Relaxed structures from a DFT study of these cases:
- Ti (P63/mmc)
- pseudomorphic Ti on Mo(110)

They can include metastable forms and reference structures, such as a clean host or a free molecule. Learned potentials proposed many of the starting structures, and made any amorphous part.

Whole layers (Mo8Ti, net moment 1.1 μB), relaxed in r2SCAN+rVV10 with the first 2 atoms held:
9
Lattice="2.7222 0 0 1.8148 2.5665 0 0 0 37.6" pbc="T T F"
Mo 0 0 2
Mo 0.907 1.283 4.223
Mo 0 0.001 6.447
Mo 0.908 1.284 8.675
Mo 0.001 0.001 10.897
Mo 0.908 1.285 13.125
Mo 0.001 0.002 15.343
Mo 0.908 1.285 17.554
Ti 0.001 0.002 19.718

Whole layers (Mo8Ti), relaxed in PBEsol with the first 2 atoms held:
9
Lattice="2.7103 0 0 1.8069 2.5553 0 0 0 37.4361" pbc="T T F"
Mo 0 0 1.991
Mo 0.903 1.278 4.204
Mo 2.709 0.001 6.417
Mo 3.612 1.279 8.633
Mo 2.708 0.003 10.845
Mo 3.611 1.281 13.063
Mo 2.707 0.003 15.27
Mo 3.61 1.281 17.465
Ti 2.706 0.003 19.593

Whole layers (Mo8Ti), relaxed in rev-vdW-DF2 with the first 2 atoms held:
9
Lattice="2.7268 0 0 1.8179 2.5708 0 0 0 37.6635" pbc="T T F"
Mo 0 0 2.003
Mo 0.909 1.285 4.23
Mo 1.817 2.57 6.456
Mo 3.635 1.285 8.685
Mo 4.543 2.57 10.91
Mo 3.634 1.284 13.142
Mo 4.542 2.568 15.363
Mo 3.632 1.282 17.571
Ti 4.541 2.568 19.713

Whole layers (Mo8Ti, net moment 0.6 μB), relaxed in RPBE with the first 2 atoms held:
9
Lattice="2.7495 0 0 1.833 2.5923 0 0 0 37.9779" pbc="T T F"
Mo 0 0 2.02
Mo 0.917 1.296 4.265
Mo 1.833 2.592 6.511
Mo 0.917 1.296 8.759
Mo 1.834 2.591 11.003
Mo 0.917 1.295 13.253
Mo 1.834 2.591 15.493
Mo 0.917 1.294 17.721
Ti 1.833 2.59 19.912

Whole layers (Mo8Ti2, net moment 0.8 μB), relaxed in r2SCAN+rVV10 with the first 2 atoms held:
10
Lattice="2.7222 0 0 1.8148 2.5665 0 0 0 37.6" pbc="T T F"
Mo 0 0 2
Mo 0.907 1.283 4.223
Mo 1.815 2.566 6.447
Mo 0.909 1.282 8.674
Mo 1.817 2.565 10.896
Mo 0.91 1.281 13.124
Mo 1.818 2.564 15.342
Mo 0.913 1.278 17.545
Ti 1.819 2.562 19.831
Ti 1.212 1.067 22.072

Whole layers (Mo8Ti2, net moment 0.5 μB), relaxed in PBEsol with the first 2 atoms held:
10
Lattice="2.7103 0 0 1.8069 2.5553 0 0 0 37.4361" pbc="T T F"
Mo 0 0 1.991
Mo 0.903 1.278 4.204
Mo 2.71 0.001 6.417
Mo 3.613 1.279 8.632
Mo 2.71 0.002 10.845
Mo 3.613 1.28 13.062
Mo 2.71 0.003 15.272
Mo 0.908 1.277 17.462
Ti 1.811 2.554 19.715
Ti 1.248 1.035 21.883

Whole layers (Mo8Ti2, net moment 0.4 μB), relaxed in rev-vdW-DF2 with the first 2 atoms held:
10
Lattice="2.7268 0 0 1.8179 2.5708 0 0 0 37.6635" pbc="T T F"
Mo 0 0 2.003
Mo 0.909 1.285 4.23
Mo 2.726 0 6.456
Mo 3.634 1.285 8.684
Mo 2.725 0 10.909
Mo 3.633 1.285 13.141
Mo 4.542 2.569 15.364
Mo 0.91 1.279 17.568
Ti 1.818 2.56 19.83
Ti 1.259 1.029 22.008

Whole layers (Mo8Ti2, net moment 0.7 μB), relaxed in RPBE with the first 2 atoms held:
10
Lattice="2.7495 0 0 1.833 2.5923 0 0 0 37.9779" pbc="T T F"
Mo 0 0 2.02
Mo 0.917 1.296 4.265
Mo 2.749 0.001 6.511
Mo 3.666 1.298 8.758
Mo 2.75 0.003 11.002
Mo 3.666 1.299 13.253
Mo 2.75 0.002 15.494
Mo 0.919 1.295 17.716
Ti 1.836 2.589 20.02
Ti 1.257 1.054 22.267

Whole layers (Mo8Ti3, net moment 1.3 μB), relaxed in r2SCAN+rVV10 with the first 2 atoms held:
11
Lattice="2.7222 0 0 1.8148 2.5665 0 0 0 37.6" pbc="T T F"
Mo 0 0 2
Mo 0.907 1.283 4.223
Mo 2.721 0 6.447
Mo 3.628 1.283 8.675
Mo 4.535 2.566 10.896
Mo 3.626 1.283 13.123
Mo 4.533 2.566 15.341
Mo 3.627 1.282 17.548
Ti 4.532 2.566 19.772
Ti 1.114 1.134 22.249
Ti 2.681 0.026 24.495

Whole layers (Mo8Ti3, net moment 0.1 μB), relaxed in PBEsol with the first 2 atoms held:
11
Lattice="2.7103 0 0 1.8069 2.5553 0 0 0 37.4361" pbc="T T F"
Mo 0 0 1.991
Mo 0.903 1.278 4.204
Mo 1.807 2.554 6.417
Mo 0.903 1.276 8.633
Mo 1.806 2.554 10.845
Mo 0.903 1.275 13.061
Mo 1.807 2.552 15.272
Mo 3.612 1.275 17.467
Ti 1.806 2.551 19.658
Ti 3.363 1.45 22.061
Ti 1.897 2.487 24.184

Whole layers (Mo8Ti3), relaxed in rev-vdW-DF2 with the first 2 atoms held:
11
Lattice="2.7268 0 0 1.8179 2.5708 0 0 0 37.6635" pbc="T T F"
Mo 0 0 2.003
Mo 0.909 1.285 4.23
Mo 0 0 6.457
Mo 0.909 1.286 8.686
Mo 2.727 0.001 10.911
Mo 0.909 1.286 13.14
Mo 0.001 0 15.364
Mo 3.634 1.288 17.573
Ti 2.727 0.002 19.777
Ti 3.38 1.469 22.187
Ti 1.912 2.508 24.321

Whole layers (Mo8Ti3, net moment 0.5 μB), relaxed in RPBE with the first 2 atoms held:
11
Lattice="2.7495 0 0 1.833 2.5923 0 0 0 37.9779" pbc="T T F"
Mo 0 0 2.02
Mo 0.917 1.296 4.265
Mo 0 0 6.511
Mo 3.666 1.297 8.759
Mo 2.749 0.001 11.003
Mo 3.666 1.297 13.252
Mo 2.749 0.001 15.493
Mo 3.663 1.298 17.721
Ti 4.577 2.589 19.958
Ti 3.396 1.481 22.447
Ti 1.896 2.542 24.654

Whole layers (Mo8Ti3, net moment 0.2 μB), relaxed in r2SCAN+rVV10 with the first 2 atoms held:
11
Lattice="2.7222 0 0 1.8148 2.5665 0 0 0 37.6" pbc="T T F"
Mo 0 0 2
Mo 0.907 1.283 4.223
Mo 2.721 0.001 6.448
Mo 3.628 1.285 8.675
Mo 2.72 0.002 10.897
Mo 3.627 1.286 13.124
Mo 2.719 0.003 15.342
Mo 3.626 1.287 17.55
Ti 2.719 0.004 19.783
Ti 3.624 1.288 22.291
Ti 2.082 2.378 24.524

Whole layers (Mo8Ti), relaxed in r2SCAN+rVV10 with the first 2 atoms held:
9
Lattice="2.7222 0 0 1.8148 2.5665 0 0 0 37.6" pbc="T T F"
Mo 0 0 2
Mo 0.907 1.283 4.223
Mo 0 0.001 6.449
Mo 0.908 1.285 8.674
Mo 0.001 0.002 10.9
Mo 0.909 1.286 13.124
Mo 2.724 0.003 15.323
Ti 3.632 1.287 17.577
Mo 2.725 0.005 19.718

Whole layers (Mo8Ti), relaxed in PBEsol with the first 2 atoms held:
9
Lattice="2.7103 0 0 1.8069 2.5553 0 0 0 37.4361" pbc="T T F"
Mo 0 0 1.991
Mo 0.903 1.278 4.204
Mo 0 0 6.418
Mo 3.613 1.278 8.632
Mo 2.71 0 10.847
Mo 3.613 1.278 13.062
Mo 2.71 0 15.251
Ti 3.613 1.278 17.488
Mo 2.71 0 19.611

Whole layers (Mo8Ti), relaxed in rev-vdW-DF2 with the first 2 atoms held:
9
Lattice="2.7268 0 0 1.8179 2.5708 0 0 0 37.6635" pbc="T T F"
Mo 0 0 2.003
Mo 0.909 1.285 4.23
Mo 0 0 6.457
Mo 0.909 1.285 8.684
Mo 1.818 2.571 10.913
Mo 0.909 1.285 13.141
Mo 1.818 2.57 15.344
Ti 0.91 1.285 17.591
Mo 1.818 2.57 19.727

Whole layers (Mo8Ti), relaxed in RPBE with the first 2 atoms held:
9
Lattice="2.7495 0 0 1.833 2.5923 0 0 0 37.9779" pbc="T T F"
Mo 0 0 2.02
Mo 0.917 1.296 4.265
Mo 0 0 6.513
Mo 0.917 1.296 8.759
Mo 1.834 2.592 11.007
Mo 0.917 1.296 13.253
Mo 1.834 2.592 15.474
Ti 0.918 1.295 17.761
Mo 1.834 2.59 19.926
